Relaxed crystal structures

NaOH (P21), relaxed in r2SCAN+rVV10:
{"group": "P2_1", "cell": {"a": 3.438, "b": 3.367, "c": 5.054, "beta": 103.94}, "sites": [["Na", "2a", 0.1751, 0, 0.2993], ["O", "2a", 0.3236, 0.9754, 0.7673], ["H", "2a", 0.4521, 0.1341, 0.9247]]}

NaOH (Cmc21), relaxed in r2SCAN+rVV10:
{"group": "Cmc2_1", "cell": {"a": 3.411, "b": 10.104, "c": 3.331}, "sites": [["Na", "4a", 0, 0.1528, 0.25], ["O", "4a", 0, 0.38, 0.2291], ["H", "4a", 0, 0.4615, 0.3832]]}

LiOH (P-3m1), relaxed in r2SCAN+rVV10:
{"group": "P-3m1", "cell": {"a": 3.314, "c": 5.419}, "sites": [["Li", "2d", "1/3", "2/3", 0.8583], ["O", "2d", "1/3", "2/3", 0.2158], ["H", "2d", "1/3", "2/3", 0.3928]]}

NaOH (Cmc21), relaxed in r2SCAN:
{"group": "Cmc2_1", "cell": {"a": 3.426, "b": 10.246, "c": 3.348}, "sites": [["Na", "4a", 0, 0.1541, 0.25], ["O", "4a", 0, 0.3788, 0.2276], ["H", "4a", 0, 0.4602, 0.3751]]}
